Relaxed crystal structures

Er8Mn3Mo5O28 (C2), relaxed in r2SCAN+U:
{"group": "C2", "cell": {"a": 12.708, "b": 7.427, "c": 11.455, "beta": 100.5}, "sites": [["Er", "4c", 0.1175, 0, 0.7254], ["Er", "4c", 0.1211, 0.2427, 0.2514], ["Er", "4c", 0.1188, 0.7465, 0.2126], ["Er", "4c", 0.123, 0.4876, 0.7553], ["Mn", "2a", 0, 0.0078, 0], ["Mn", "2a", 0, 0.4433, 0], ["Mn", "2b", 0, 0.2864, 0.5], ["Mo", "2b", 0, 0.7377, 0.5], ["Mo", "4c", 0.2488, 0.4893, 0.5042], ["Mo", "4c", 0.249, 0.7439, 0.9899], ["O", "4c", 0.0028, 0.7434, 0.6654], ["O", "4c", 0.0149, 0.0027, 0.1677], ["O", "4c", 0.0273, 0.252, 0.671], ["O", "4c", 0.0295, 0.4899, 0.1703], ["O", "4c", 0.1043, 0.5355, 0.5413], ["O", "4c", 0.1068, 0.9355, 0.5293], ["O", "4c", 0.1093, 0.2142, 0.0367], ["O", "4c", 0.1124, 0.8116, 0.0172], ["O", "4c", 0.1948, 0.2444, 0.4597], ["O", "4c", 0.196, 0.5002, 0.957], ["O", "4c", 0.2126, 0.2121, 0.8347], ["O", "4c", 0.2116, 0.5421, 0.3422], ["O", "4c", 0.2123, 0.765, 0.8067], ["O", "4c", 0.2124, 0.9638, 0.3242]]}

Mn2Mo3O8 (P63mc), relaxed in r2SCAN+U:
{"group": "P6_3mc", "cell": {"a": 5.798, "c": 10.303}, "sites": [["Mn", "2b", "1/3", "2/3", 0.949], ["Mn", "2b", "1/3", "2/3", 0.5109], ["Mo", "6c", 0.1453, 0.8547, 0.2469], ["O", "2a", 0, 0, 0.3853], ["O", "2b", "1/3", "2/3", 0.1459], ["O", "6c", 0.4876, 0.5124, 0.3561], ["O", "6c", 0.1644, 0.8356, 0.6331]]}

MnMoO4 (I41md), relaxed in r2SCAN+U:
{"group": "I4_1md", "cell": {"a": 6.419, "c": 6.295}, "sites": [["Mn", "4a", 0, 0, 0], ["Mo", "4a", 0, 0, 0.5156], ["O", "8b", 0, 0.3007, 0.9992], ["O", "8b", 0, 0.297, 0.5133]]}

MnMoO4 (P21), relaxed in r2SCAN+U:
{"group": "P2_1", "cell": {"a": 4.598, "b": 5.057, "c": 5.614, "beta": 92.15}, "sites": [["Mn", "2a", 0.2477, 0, 0.0895], ["Mo", "2a", 0.2505, 0.4905, 0.3952], ["O", "2a", 0.0052, 0.83, 0.4015], ["O", "2a", 0.0273, 0.324, 0.1203], ["O", "2a", 0.4548, 0.6765, 0.1542], ["O", "2a", 0.4808, 0.1665, 0.3579]]}

Mn2MoO6 (P42/mnm), relaxed in r2SCAN+U:
{"group": "P4_2/mnm", "cell": {"a": 4.697, "c": 8.729}, "sites": [["Mo", "2a", 0, 0, 0], ["Mn", "4e", 0, 0, 0.3357], ["O", "4f", 0.3004, 0.3004, 0], ["O", "8j", 0.3138, 0.3138, 0.3355]]}

ErMnO3 (Pnma), relaxed in HSE06:
{"group": "Pbnm", "cell": {"a": 5.225, "b": 5.828, "c": 7.274}, "sites": [["Er", "4c", 0.9824, 0.0867, 0.25], ["Mn", "4b", 0.5, 0, 0], ["O", "4c", 0.1185, 0.4585, 0.25], ["O", "8d", 0.7007, 0.3322, 0.0561]]}
